Computed properties of Mg3ZnP2S (P4/mmm)

Mg3ZnP2S was derived from Mg4As2S (P4/mmm; itself a randomly generated crystal) by replacing As by P, then replacing 25% of the Mg by Zn in an ordered pattern.

We optimised the atoms and lattice with plane-wave PBE, keeping the symmetry. For comparison we relaxed it with the machine-learned potential SevenNet-0 and r2SCAN.

Computing times, on virtual CPUs of a shared Intel Xeon (Granite Rapids) server
Method | k-points | One run
PBE | 7×7×7 | 32 s on 1 CPU
r2SCAN | 7×7×7 | 21 s on 1 CPU
SevenNet-0 | n/a | under 1 s on 1 CPU
One run is the wall time to compute the 7-atom cell from scratch, at fixed geometry with those k-points, plus any analysis of its bands, orbitals and charges, which differs between methods.

A machine-learned potential finds that this structure, once disturbed, distorts and gains at least 51 meV per atom. The density of states is a broadened average over interpolated bands, and can be 20% or more from the value at the Fermi level itself. PBE: This metal's shear constants change too much with the k-mesh or smearing to give. The formation energy's elemental references include orthorhombic P and the S8 molecule.

Formation energy (eV/atom): PBE gives −0.469, SevenNet-0 gives −0.522, r2SCAN gives −0.558
Volume per atom (Å³): PBE gives 19.99, SevenNet-0 gives 19.99, r2SCAN gives 19.67
Bulk modulus (GPa): PBE gives 59, SevenNet-0 gives 58
Density of states within 0.4 eV of E_F (states/eV per atom): PBE gives 0.31, r2SCAN gives 0.28

It has no band gap in PBE, and the states at the Fermi level are mainly P p.

At 0 K, SevenNet-0 finds it unstable, with imaginary vibration at the zone centre (down to 38i cm⁻¹).

{"space_group": "P4/mmm (No. 123)", "abc_angstrom": [5.198, 5.198, 5.178], "angles": [90, 90, 90], "sites": [["Zn", "1b", 0, 0, 0.5], ["Mg", "2f", 0, 0.5, 0], ["Mg", "1d", 0.5, 0.5, 0.5], ["S", "1c", 0.5, 0.5, 0], ["P", "2e", 0, 0.5, 0.5]]}